Relaxed point defects in AgBi5Nb4O18 (Cm)

Each is one defect in a periodic cell, named by the atoms that it adds and removes. Nearby atoms may have rearranged, and its site needn't be the most stable one. Unless it was free, the lattice is the bulk crystal's, which may come from another functional.

Ag in place of one O atom (Ag5Bi20Nb16O71, charge +3), loosely relaxed in r2SCAN:
112
Lattice="11.0045 0 -0.003 5.3464 0 11.0926 2.829 -12.5317 -5.5478" pbc="T T T"
O 12.23 -10.911 -4.175
O 6.727 -10.876 -4.133
O 2.489 -8.592 -2.978
O 7.931 -8.593 -2.994
Nb 8.295 -10.439 -2.854
Nb 13.801 -10.447 -2.926
Bi 11.326 -7.617 -2.507
Bi 5.775 -7.501 -2.547
O 4.516 -10.439 -1.923
O 10.017 -10.394 -1.885
O 4.559 -5.88 -1.562
O 12.628 -10.905 -1.466
O 7.144 -10.915 -1.411
O 7.194 -6.289 -1.369
O 12.648 -6.295 -1.319
O 9.897 -6.361 -1.232
O 5.916 -8.543 -0.361
O 11.552 -8.611 -0.259
O 8.791 -3.946 -0.313
O 3.192 -3.944 -0.173
Ag 13.78 -12.5 -0.126
Nb 11.022 -10.431 -0.06
Nb 5.464 -10.343 -0.088
Nb 8.199 -2.161 -0.065
Nb 2.73 -2.143 -0.061
Ag 10.999 -0.05 -0.01
Bi 8.168 -7.463 0.191
Bi 10.927 -4.988 0.305
Bi 13.615 -7.595 0.351
Bi 5.334 -4.892 0.623
O 14.898 -10.114 0.914
O 6.628 -2.444 0.944
O 12.127 -2.309 0.915
O 9.433 -10.171 0.962
O 12.234 -10.834 1.39
O 6.683 -10.719 1.403
O 3.917 -1.655 1.394
O 9.357 -1.707 1.401
O 6.831 -6.31 1.538
O 9.569 -6.255 1.471
O 12.297 -6.316 1.495
O 4.044 -6.305 1.574
O 14.3 -12.428 2.372
O 5.964 -0.016 2.427
O 11.446 -0.027 2.421
O 13.375 -8.499 2.599
O 10.608 -3.972 2.6
Nb 8.269 -10.329 2.652
Nb 13.737 -10.337 2.697
O 5.066 -3.948 2.676
Nb 10.969 -2.109 2.665
Nb 5.444 -2.027 2.702
O 7.925 -8.527 2.843
Bi 10.779 -12.517 2.947
Bi 16.758 -12.432 2.962
Bi 11.091 -7.58 2.999
Bi 8.37 -4.998 2.979
Bi 2.628 -0.001 3.006
Bi 8.191 -0.004 2.976
Bi 5.647 -7.583 3.076
Bi 13.837 -5.013 3.092
O 9.981 -10.421 3.609
O 15.491 -10.375 3.611
O 7.187 -2.12 3.629
O 12.676 -2.161 3.652
O 7.056 -10.985 4.087
O 12.628 -10.857 4.128
O 9.812 -1.628 4.122
O 9.647 -6.317 4.206
O 4.3 -1.633 4.152
O 12.345 -6.259 4.263
O 15.138 -6.341 4.284
O 6.879 -6.23 4.305
O 10.607 -12.512 5.132
O 8.57 -3.987 5.15
O 14.076 -3.988 5.242
O 7.888 -0.015 5.231
O 13.335 -0.018 5.234
O 11.35 -8.59 5.251
O 16.89 -8.605 5.305
Nb 8.143 -2.192 5.439
Nb 10.921 -10.415 5.498
Nb 16.385 -10.4 5.474
Nb 13.619 -2.177 5.505
Bi 10.848 -5.069 5.605
Ag 5.422 0.001 5.553
Bi 5.353 -5.097 5.716
Bi 8.118 -7.52 5.784
Bi 13.548 -7.55 5.834
O 9.306 -10.224 6.444
O 14.808 -10.24 6.464
O 6.576 -2.362 6.478
O 12.039 -2.413 6.531
O 9.483 -6.171 6.941
O 14.865 -1.805 6.928
O 15.09 -6.366 7.027
O 12.233 -6.225 6.992
O 9.377 -1.966 6.958
O 6.788 -6.271 7.052
O 5.798 -0.014 7.983
Nb 10.92 -1.653 8.127
Nb 5.416 -2.173 8.204
O 16.211 -4.038 8.289
Bi 8.173 -5.029 8.484
Bi 14.098 -5.052 8.556
Ag 11.318 -4.277 9.01
O 12.404 -2.434 9.167
O 7.126 -2.112 9.182
O 9.748 -1.614 9.624
O 15.159 -1.64 9.58
O 13.23 -0.095 10.625
Ag 10.843 -0.012 11.081

Ag in place of one O atom (Ag5Bi20Nb16O71, charge -1), loosely relaxed in r2SCAN:
112
Lattice="11.0045 0 -0.003 5.3464 0 11.0926 2.829 -12.5317 -5.5478" pbc="T T T"
O 6.733 -10.85 -4.14
O 12.239 -10.823 -4.134
O 14.288 -12.498 -3.138
Nb 13.826 -10.445 -2.877
O 2.459 -8.571 -2.938
O 7.931 -8.607 -2.919
Nb 8.32 -10.471 -2.841
Bi 5.779 -7.648 -2.475
Bi 11.281 -7.614 -2.501
O 4.538 -10.355 -1.912
O 10.036 -10.379 -1.912
O 7.161 -10.949 -1.417
O 12.657 -10.908 -1.434
O 9.794 -6.372 -1.253
O 7.033 -6.26 -1.312
O 12.502 -6.259 -1.266
O 4.219 -6.395 -1.22
O 8.737 -3.975 -0.351
O 10.682 -12.498 -0.343
O 16.159 -12.475 -0.337
O 6.01 -8.607 -0.339
O 11.484 -8.605 -0.332
O 3.199 -4 -0.21
Nb 11 -10.423 -0.051
Nb 2.788 -2.161 -0.15
Nb 8.247 -2.168 -0.148
Nb 5.462 -10.417 -0.049
Ag 0.021 -0.043 -0.017
Bi 8.155 -7.512 0.239
Bi 13.669 -7.528 0.227
Bi 10.936 -5.042 0.25
Bi 5.344 -5.014 0.439
O 9.412 -10.145 0.938
O 14.911 -10.076 0.946
O 6.669 -2.409 0.945
O 12.182 -2.335 0.961
O 6.687 -10.784 1.4
O 12.205 -10.776 1.406
O 9.374 -1.665 1.394
O 3.885 -1.625 1.392
O 6.843 -6.295 1.523
O 9.588 -6.272 1.474
O 12.338 -6.277 1.493
O 4.05 -6.338 1.56
O 8.676 -12.513 2.41
O 14.283 -12.409 2.368
O 5.972 -0.001 2.394
Nb 10.971 -2.129 2.543
O 5.073 -3.972 2.564
O 10.607 -3.982 2.612
Nb 5.452 -2.084 2.567
Nb 8.245 -10.388 2.672
Nb 13.75 -10.338 2.718
O 7.9 -8.541 2.697
O 13.374 -8.505 2.723
Bi 10.839 -12.524 2.956
Bi 11.156 -7.569 3.03
Bi 8.423 -5.032 3.025
Bi 13.885 -5.045 3.047
Bi 2.67 -0.058 2.984
Bi 8.22 -0.045 2.965
Bi 5.673 -7.59 3.099
O 9.981 -10.386 3.608
O 15.465 -10.299 3.651
O 7.091 -2.124 3.701
O 12.601 -2.097 3.712
O 7.082 -10.918 4.112
O 12.611 -10.913 4.129
O 4.246 -1.621 4.115
O 9.752 -1.586 4.081
O 9.671 -6.35 4.247
O 12.417 -6.266 4.27
O 15.179 -6.333 4.283
O 6.916 -6.236 4.302
O 10.589 -12.487 5.153
O 16.11 -12.465 5.207
O 11.401 -8.602 5.22
O 8.651 -4.001 5.23
O 16.921 -8.583 5.264
O 14.101 -4.01 5.294
Nb 8.191 -2.185 5.371
Nb 13.693 -2.183 5.418
Ag 10.954 -0.02 5.415
Nb 10.918 -10.421 5.494
Nb 16.387 -10.408 5.499
Ag 5.448 -0.052 5.51
Bi 8.09 -7.559 5.817
Bi 13.575 -7.575 5.791
Bi 5.37 -5.087 5.775
Bi 10.846 -5.07 5.765
O 14.815 -10.15 6.483
O 9.323 -10.149 6.462
O 6.606 -2.378 6.515
O 12.076 -2.317 6.511
O 9.325 -1.721 6.933
O 15.068 -6.356 7.019
O 6.777 -6.291 7.046
O 9.512 -6.303 7.024
O 12.276 -6.328 7.009
O 14.824 -1.695 6.957
Nb 10.914 -1.709 8.04
Nb 5.421 -2.156 8.1
O 16.073 -4.01 8.215
Bi 13.994 -5.068 8.538
Bi 8.343 -5.061 8.586
Bi 13.83 -0.042 8.571
Ag 11.141 -4.308 8.669
O 7.049 -2.103 9.245
O 12.571 -2 9.226
O 9.713 -1.623 9.635
O 15.204 -1.555 9.644
Ag 10.876 -0.045 11.044

Ag in place of one O atom (Ag5Bi20Nb16O71, charge +2, atomic moments summing to 0.7 μB), loosely relaxed in r2SCAN:
112
Lattice="11.0045 0 -0.003 5.3464 0 11.0926 2.829 -12.5317 -5.5478" pbc="T T T"
O 6.74 -10.856 -4.145
O 12.24 -10.852 -4.149
Nb 8.292 -10.444 -2.852
Nb 13.804 -10.435 -2.896
O 2.472 -8.571 -2.939
O 7.936 -8.589 -2.923
Bi 5.753 -7.595 -2.488
Bi 11.257 -7.617 -2.506
O 4.537 -10.407 -1.923
O 10.036 -10.421 -1.919
O 7.159 -10.934 -1.412
O 12.655 -10.895 -1.438
O 4.229 -6.319 -1.261
O 12.505 -6.256 -1.282
O 7.026 -6.223 -1.335
O 9.806 -6.354 -1.244
O 5.971 -8.594 -0.337
O 11.478 -8.594 -0.326
O 8.76 -3.945 -0.336
O 3.171 -3.969 -0.206
Ag 13.766 -12.51 -0.109
Nb 5.462 -10.398 -0.066
Nb 11.009 -10.405 -0.069
Nb 8.208 -2.157 -0.09
Nb 2.725 -2.15 -0.077
Ag 11.006 -0.01 0.006
Bi 8.14 -7.471 0.223
Bi 13.692 -7.509 0.222
Bi 10.931 -5.024 0.301
Bi 5.343 -4.966 0.467
O 9.412 -10.178 0.927
O 14.905 -10.111 0.934
O 6.643 -2.408 0.914
O 12.145 -2.319 0.916
O 6.675 -10.807 1.399
O 12.212 -10.775 1.398
O 3.919 -1.666 1.378
O 9.4 -1.707 1.388
O 6.827 -6.274 1.528
O 9.582 -6.275 1.488
O 12.344 -6.291 1.49
O 4.057 -6.308 1.56
O 14.276 -12.447 2.351
O 5.971 -0.019 2.404
O 11.456 -0.002 2.423
Nb 8.244 -10.367 2.646
O 5.096 -3.962 2.588
O 10.634 -3.98 2.626
Nb 13.738 -10.317 2.702
O 7.901 -8.54 2.691
O 13.4 -8.495 2.735
Nb 5.446 -2.071 2.67
Nb 10.952 -2.121 2.658
Bi 10.835 -12.487 2.941
Bi 16.65 -12.485 3.007
Bi 11.145 -7.574 3.004
Bi 8.384 -5.021 3.014
Bi 2.625 -0.016 2.981
Bi 8.168 -0.005 2.962
Bi 5.653 -7.577 3.094
Bi 13.867 -5.028 3.062
O 9.976 -10.411 3.602
O 15.486 -10.378 3.625
O 7.192 -2.134 3.616
O 12.69 -2.137 3.644
O 7.075 -10.959 4.085
O 12.614 -10.912 4.117
O 4.313 -1.654 4.131
O 9.818 -1.638 4.118
O 9.661 -6.343 4.242
O 15.162 -6.325 4.292
O 6.906 -6.234 4.308
O 12.379 -6.247 4.267
O 10.613 -12.526 5.135
O 16.111 -12.53 5.177
O 11.385 -8.6 5.23
O 8.599 -3.982 5.188
O 7.885 -0.014 5.207
O 13.332 0 5.203
O 16.925 -8.593 5.271
O 14.112 -3.978 5.27
Nb 8.14 -2.181 5.437
Nb 10.922 -10.411 5.485
Nb 16.388 -10.399 5.489
Nb 13.64 -2.175 5.489
Ag 5.434 -0.012 5.531
Bi 10.846 -5.081 5.656
Bi 8.105 -7.531 5.833
Bi 13.558 -7.54 5.822
Bi 5.363 -5.072 5.756
O 9.322 -10.188 6.452
O 14.816 -10.171 6.471
O 6.567 -2.374 6.461
O 12.059 -2.396 6.509
O 9.364 -1.844 6.935
O 14.854 -1.734 6.936
O 12.239 -6.266 7
O 15.077 -6.328 7.037
O 9.521 -6.223 7.032
O 6.79 -6.261 7.072
O 5.86 -0.01 7.956
Nb 10.926 -1.711 8.139
O 16.127 -3.994 8.247
Nb 5.422 -2.125 8.203
Bi 8.234 -5.069 8.578
Bi 14.052 -5.014 8.56
Ag 11.203 -4.395 8.692
O 7.144 -2.129 9.166
O 12.594 -2.131 9.166
O 9.78 -1.671 9.642
O 15.238 -1.587 9.622
Ag 10.853 -0.016 11.073

Ag in place of one Nb atom (Ag5Bi20Nb15O72, charge -4), loosely relaxed in r2SCAN:
112
Lattice="11.0045 0 -0.003 5.3464 0 11.0926 2.829 -12.5317 -5.5478" pbc="T T T"
O 12.198 -10.879 -4.168
O 6.739 -10.797 -4.191
O 2.468 -8.579 -2.958
Nb 8.33 -10.402 -2.94
Nb 13.82 -10.425 -2.921
O 7.982 -8.557 -2.847
Bi 11.047 -12.526 -2.604
Bi 5.538 -12.331 -2.493
Bi 11.238 -7.504 -2.504
Bi 5.777 -7.568 -2.299
O 4.539 -10.392 -2.102
O 10.06 -10.412 -1.973
O 7.247 -11.068 -1.561
O 12.644 -10.92 -1.461
O 4.232 -6.262 -1.261
O 9.819 -6.257 -1.311
O 12.541 -6.237 -1.289
O 7.069 -6.104 -1.288
O 10.683 -12.518 -0.376
O 11.51 -8.598 -0.321
O 3.258 -3.955 -0.255
O 8.796 -3.934 -0.31
O 5.969 -8.135 -0.201
Nb 10.966 -10.388 -0.084
Nb 8.253 -2.124 -0.067
Ag 13.805 -12.369 -0.017
Nb 2.733 -2.12 -0.046
Ag 11.012 -0.02 -0.003
Ag 5.426 -10.271 0.107
Bi 13.724 -7.487 0.215
Bi 8.041 -7.563 0.289
Bi 5.404 -4.961 0.315
Bi 10.896 -5.009 0.304
O 9.356 -10.138 0.851
O 14.368 -9.948 0.902
O 6.67 -2.441 0.891
O 12.153 -2.386 0.927
O 3.948 -1.702 1.391
O 9.4 -1.679 1.4
O 6.822 -11.191 1.506
O 11.997 -10.823 1.493
O 4.119 -6.266 1.522
O 9.606 -6.254 1.534
O 12.362 -6.294 1.502
O 6.887 -6.177 1.573
O 6.042 -0.063 2.317
O 11.462 -0.064 2.44
O 7.801 -8.6 2.528
O 10.568 -3.948 2.536
Nb 8.158 -10.486 2.613
Nb 13.739 -10.305 2.61
O 5.132 -3.959 2.581
Nb 5.492 -2.072 2.671
Nb 11.043 -2.098 2.709
Bi 11.011 -12.457 2.97
O 13.349 -8.516 2.987
Bi 5.666 -7.496 3.016
Bi 11.161 -7.484 3.037
Bi 8.433 -4.976 3.034
Bi 13.938 -4.941 3.078
O 9.975 -10.456 3.583
O 15.502 -10.435 3.552
O 12.692 -2.393 3.634
O 7.242 -2.147 3.613
O 12.492 -10.995 4.116
O 4.378 -1.675 4.134
O 9.858 -1.631 4.143
O 7.095 -10.898 4.171
O 9.672 -6.29 4.29
O 15.176 -6.307 4.284
O 6.938 -6.232 4.287
O 12.402 -6.163 4.289
O 13.247 -0.254 5.128
O 16.884 -8.587 5.244
O 14.227 -3.997 5.203
O 11.316 -8.545 5.274
O 8.619 -3.944 5.281
Nb 10.91 -10.369 5.407
Nb 16.433 -10.397 5.423
Ag 13.697 -12.507 5.478
Nb 13.652 -2.163 5.5
Nb 8.184 -2.123 5.468
Ag 5.387 -0.003 5.549
Bi 8.106 -7.478 5.811
Bi 13.56 -7.45 5.771
Bi 5.341 -4.988 5.829
Bi 10.835 -4.994 5.892
O 9.262 -10.268 6.359
O 14.805 -10.197 6.381
O 6.588 -2.308 6.444
O 12.1 -2.511 6.501
O 9.386 -1.703 6.917
O 6.76 -6.269 7.047
O 15.038 -6.275 7.022
O 9.467 -6.235 7.043
O 12.303 -6.205 7.044
O 14.843 -1.751 6.96
O 11.392 -0.041 7.93
O 5.988 -0.07 8.017
O 16.128 -3.969 8.077
O 10.513 -3.973 8.155
Nb 5.467 -2.096 8.24
Nb 10.917 -2.106 8.229
Bi 13.586 -0.001 8.438
Bi 8.332 -4.953 8.601
Bi 13.873 -4.962 8.58
O 7.157 -2.277 9.198
O 12.646 -2.193 9.162
O 9.789 -1.676 9.689
O 15.298 -1.647 9.665
O 7.759 -0.076 10.734
O 13.278 -0.038 10.695

Ag in place of one Nb atom (Ag5Bi20Nb15O72, charge -3, atomic moments summing to 1 μB), loosely relaxed in r2SCAN:
112
Lattice="11.0045 0 -0.003 5.3464 0 11.0926 2.829 -12.5317 -5.5478" pbc="T T T"
O 6.738 -10.826 -4.197
O 12.202 -10.85 -4.15
Nb 8.341 -10.426 -2.955
Nb 13.826 -10.418 -2.909
O 2.469 -8.57 -2.939
O 7.956 -8.583 -2.846
Bi 11.054 -12.525 -2.61
Bi 5.523 -12.398 -2.554
Bi 11.249 -7.519 -2.494
Bi 5.771 -7.618 -2.326
O 4.571 -10.368 -2.087
O 10.073 -10.413 -1.98
O 7.294 -11.139 -1.587
O 12.669 -10.909 -1.447
O 9.799 -6.291 -1.285
O 12.532 -6.231 -1.279
O 4.249 -6.299 -1.239
O 7.039 -6.198 -1.244
O 10.687 -12.517 -0.378
O 11.499 -8.597 -0.33
O 3.264 -3.955 -0.263
O 8.777 -3.947 -0.302
O 5.968 -8.367 -0.196
Ag 5.489 -10.413 -0.082
Nb 10.965 -10.392 -0.086
Nb 2.73 -2.123 -0.059
Nb 8.248 -2.133 -0.079
Ag 8.217 -12.519 0.026
Ag 13.773 -12.397 0
Ag 11.003 -0.016 -0.009
Bi 13.735 -7.503 0.219
Bi 8.064 -7.576 0.304
Bi 5.411 -4.973 0.322
Bi 10.898 -5.026 0.313
O 9.355 -10.132 0.86
O 14.439 -9.92 0.921
O 6.664 -2.441 0.88
O 12.159 -2.393 0.926
O 3.943 -1.69 1.378
O 9.405 -1.697 1.398
O 6.729 -11.011 1.504
O 12.024 -10.813 1.473
O 4.111 -6.265 1.53
O 9.597 -6.267 1.534
O 12.366 -6.292 1.52
O 6.864 -6.217 1.553
O 6.071 -0.071 2.283
O 11.45 -0.038 2.422
Nb 8.157 -10.446 2.626
Nb 13.753 -10.308 2.601
O 7.853 -8.569 2.603
O 5.13 -3.952 2.569
O 10.605 -3.954 2.576
Nb 5.497 -2.066 2.657
Nb 11.019 -2.091 2.695
Bi 16.415 -12.508 2.899
Bi 10.991 -12.443 2.965
O 13.347 -8.522 3.004
Bi 5.664 -7.506 3.037
Bi 11.167 -7.499 3.06
Bi 8.435 -4.985 3.051
Bi 13.937 -4.965 3.066
O 9.964 -10.439 3.586
O 15.5 -10.423 3.57
O 12.714 -2.249 3.621
O 7.235 -2.146 3.614
O 12.48 -10.999 4.104
O 4.364 -1.645 4.107
O 9.854 -1.636 4.137
O 7.102 -10.892 4.175
O 9.676 -6.29 4.305
O 15.174 -6.296 4.289
O 6.935 -6.219 4.289
O 12.409 -6.17 4.305
O 13.272 -0.116 5.139
O 16.891 -8.576 5.25
O 14.193 -3.953 5.221
O 11.328 -8.548 5.286
O 8.632 -3.943 5.27
Nb 10.918 -10.378 5.409
Nb 16.442 -10.392 5.433
Ag 13.704 -12.508 5.451
Nb 8.177 -2.124 5.468
Nb 13.658 -2.127 5.479
Bi 8.102 -7.476 5.811
Bi 13.565 -7.475 5.77
Bi 5.327 -4.983 5.852
Bi 10.842 -5.009 5.896
O 9.275 -10.261 6.379
O 14.803 -10.187 6.374
O 6.586 -2.326 6.45
O 12.096 -2.429 6.476
O 9.382 -1.694 6.914
O 14.842 -1.694 6.934
O 15.02 -6.273 7.034
O 6.762 -6.251 7.055
O 9.483 -6.249 7.059
O 12.284 -6.25 7.067
O 11.401 -0.017 7.944
O 5.934 -0.042 7.996
O 16.051 -3.951 8.07
O 10.546 -3.966 8.158
Nb 5.444 -2.084 8.234
Nb 10.915 -2.098 8.219
Bi 8.351 -4.983 8.621
Bi 13.855 -5.01 8.599
O 7.134 -2.265 9.19
O 12.648 -2.173 9.157
O 9.768 -1.661 9.664
O 15.289 -1.651 9.668
O 7.74 -0.072 10.721
O 13.292 -0.026 10.701

Ag in place of one Bi atom (Ag5Bi19Nb16O72, charge -2), loosely relaxed in r2SCAN:
112
Lattice="11.0045 0 -0.003 5.3464 0 11.0926 2.829 -12.5317 -5.5478" pbc="T T T"
O 6.755 -10.856 -4.175
O 12.205 -10.872 -4.17
O 2.399 -8.629 -3.043
O 7.952 -8.596 -2.973
Nb 8.287 -10.473 -2.87
Nb 13.867 -10.498 -2.888
Bi 11.267 -7.546 -2.48
Bi 5.759 -7.57 -2.42
O 10.05 -10.397 -1.944
O 4.484 -10.221 -1.875
O 12.662 -10.922 -1.451
O 7.22 -10.845 -1.383
O 12.549 -6.25 -1.262
O 4.271 -6.307 -1.228
O 9.774 -6.309 -1.246
O 7.033 -6.239 -1.243
O 6.024 -8.617 -0.275
O 11.494 -8.588 -0.305
O 3.232 -3.928 -0.29
O 8.732 -3.945 -0.291
Nb 5.475 -10.479 -0.126
Nb 10.993 -10.4 -0.098
Nb 2.74 -2.107 -0.074
Nb 8.227 -2.124 -0.074
Bi 8.149 -7.528 0.287
Bi 13.677 -7.494 0.303
Bi 5.406 -4.99 0.326
Bi 10.89 -4.984 0.327
O 9.422 -10.173 0.907
O 14.931 -10.193 0.922
O 6.637 -2.357 0.885
O 12.142 -2.345 0.883
O 6.693 -10.831 1.397
O 12.194 -10.834 1.363
O 3.925 -1.676 1.375
O 9.375 -1.66 1.38
O 6.845 -6.258 1.517
O 9.591 -6.27 1.524
O 4.09 -6.249 1.532
O 12.343 -6.249 1.522
O 6.003 0 2.391
O 11.385 0 2.378
O 10.575 -3.903 2.504
Nb 13.739 -10.423 2.648
O 7.897 -8.561 2.633
O 13.397 -8.567 2.624
O 5.123 -3.936 2.577
Nb 8.214 -10.423 2.664
Nb 5.458 -2.059 2.679
Nb 11.038 -2.034 2.661
Ag 2.718 -0.001 2.731
Bi 8.228 0 2.938
Bi 5.684 -7.518 3.079
Bi 11.18 -7.519 3.073
Bi 8.44 -4.985 3.068
Bi 13.936 -4.961 3.126
O 9.98 -10.406 3.598
O 15.48 -10.398 3.594
O 7.221 -2.135 3.605
O 12.659 -2.311 3.671
O 7.099 -10.903 4.123
O 12.595 -10.91 4.098
O 9.834 -1.61 4.099
O 4.392 -1.687 4.166
O 9.72 -6.282 4.286
O 15.209 -6.292 4.302
O 6.944 -6.222 4.302
O 12.445 -6.224 4.317
O 8.664 -3.944 5.244
O 7.853 0 5.176
O 11.409 -8.604 5.254
O 16.908 -8.587 5.254
O 14.198 -3.915 5.27
O 13.391 0 5.258
Nb 13.651 -2.053 5.42
Nb 10.916 -10.425 5.469
Nb 16.402 -10.407 5.47
Nb 8.164 -2.132 5.452
Ag 5.414 -0.001 5.525
Ag 10.971 0 5.484
Bi 5.319 -5.004 5.834
Bi 8.062 -7.547 5.875
Bi 13.583 -7.542 5.872
Bi 10.847 -5.037 5.85
O 9.313 -10.187 6.43
O 14.811 -10.175 6.428
O 6.593 -2.358 6.456
O 12.101 -2.338 6.471
O 9.364 -1.699 6.913
O 14.867 -1.702 6.945
O 6.762 -6.261 7.072
O 9.514 -6.282 7.07
O 12.265 -6.283 7.077
O 15.021 -6.273 7.063
O 5.901 0 7.949
O 11.404 0 7.941
O 10.568 -3.965 8.175
O 16.073 -3.971 8.181
Nb 5.385 -2.109 8.213
Nb 10.91 -2.11 8.198
Bi 13.581 0 8.449
Bi 8.072 0 8.462
Bi 8.353 -5.012 8.623
Bi 13.86 -5.012 8.624
O 7.152 -2.126 9.146
O 12.652 -2.133 9.143
O 9.767 -1.622 9.649
O 15.276 -1.628 9.67
O 7.778 0 10.668
O 13.262 0 10.675
Ag 5.344 0 11.072
Ag 10.849 0 11.057

Nb in place of one O atom (Ag4Bi20Nb17O71, charge +1), loosely relaxed in r2SCAN:
112
Lattice="11.0045 0 -0.003 5.3464 0 11.0926 2.829 -12.5317 -5.5478" pbc="T T T"
Ag 2.859 -12.505 -5.532
O 6.918 -10.937 -4.295
O 12.481 -10.709 -4.251
O 4.247 -10.148 -4.279
O 8.835 -12.521 -3.094
O 7.693 -8.694 -3.077
Nb 8.49 -10.513 -2.976
Nb 13.788 -10.415 -2.769
Nb 5.72 -9.887 -2.772
Bi 5.652 -7.043 -2.638
O 2.584 -8.586 -2.526
Bi 11.278 -7.517 -2.518
O 10.045 -10.307 -1.834
O 7.153 -10.898 -1.489
O 12.624 -11 -1.344
O 9.739 -6.333 -1.272
O 12.465 -6.166 -1.269
O 4.152 -6.171 -1.232
O 7.026 -6.075 -1.208
O 5.641 -8.792 -0.826
O 3.144 -3.919 -0.327
O 8.778 -3.933 -0.317
O 11.513 -8.566 -0.201
Nb 5.406 -10.575 -0.109
Nb 11.026 -10.369 -0.051
Nb 2.72 -2.092 -0.051
Nb 8.243 -2.141 -0.047
Bi 13.696 -7.478 0.166
Bi 8.189 -7.428 0.165
Bi 10.937 -5.003 0.249
Bi 5.405 -4.945 0.31
O 14.82 -10.203 0.866
O 6.682 -2.423 0.948
O 9.429 -10.174 0.969
O 12.18 -2.34 1.009
O 6.687 -10.782 1.331
O 4.034 -1.784 1.339
O 12.147 -10.903 1.436
O 9.57 -6.29 1.422
O 9.404 -1.709 1.429
O 6.817 -6.283 1.466
O 4.093 -6.249 1.505
O 12.368 -6.23 1.485
O 11.379 -0.079 2.515
Nb 8.221 -10.381 2.604
Nb 13.749 -10.418 2.639
O 13.359 -8.581 2.644
O 10.541 -4.026 2.585
O 7.866 -8.555 2.705
O 5.203 -4.01 2.696
Nb 5.461 -2.153 2.7
Nb 10.958 -2.182 2.716
Bi 2.537 -0.126 2.895
Bi 5.655 -7.535 3.034
Bi 11.199 -7.531 2.95
Bi 8.368 -4.973 2.968
Bi 13.928 -5.025 3.029
Bi 8.251 -0.103 3.023
O 15.438 -10.386 3.647
O 7.237 -2.108 3.6
O 9.859 -10.417 3.717
O 12.578 -2.405 3.77
O 7.045 -10.981 4.055
O 12.538 -10.934 4.079
O 4.306 -1.718 4.145
O 9.783 -1.647 4.14
O 9.662 -6.287 4.205
O 12.398 -6.203 4.221
O 15.178 -6.326 4.3
O 6.938 -6.216 4.261
O 13.304 -0.079 5.144
O 16.115 -12.529 5.208
O 16.964 -8.566 5.165
O 11.403 -8.545 5.194
O 8.594 -3.956 5.165
O 7.8 -0.044 5.193
Nb 11.025 -10.368 5.386
Nb 16.556 -10.377 5.416
O 14.182 -4.021 5.373
Nb 8.113 -2.16 5.504
Nb 13.652 -2.229 5.514
Ag 5.402 -0.005 5.494
Bi 10.847 -4.928 5.603
Ag 10.9 -0.069 5.578
Bi 8.144 -7.409 5.692
Bi 13.578 -7.472 5.82
Bi 5.344 -5.034 5.836
O 15.01 -10.128 6.538
O 6.527 -2.428 6.463
O 12.069 -2.405 6.531
O 9.492 -6.082 6.924
O 12.349 -6.05 6.911
O 6.796 -6.317 7.048
O 9.301 -1.748 6.973
O 14.812 -1.698 6.975
O 15.074 -6.32 7.103
O 5.893 -0.041 7.92
O 11.391 -0.01 7.981
O 16.069 -3.962 8.198
Nb 5.389 -2.064 8.233
O 10.516 -3.953 8.332
Nb 10.891 -2.118 8.255
Bi 8.083 -0.012 8.5
Bi 13.584 -0.021 8.533
Bi 13.928 -4.9 8.574
Bi 8.265 -4.834 8.62
O 7.129 -2.145 9.181
O 12.639 -2.125 9.195
O 9.721 -1.57 9.674
O 15.262 -1.603 9.686
O 7.735 -0.013 10.766
Ag 10.921 -0.044 11.047
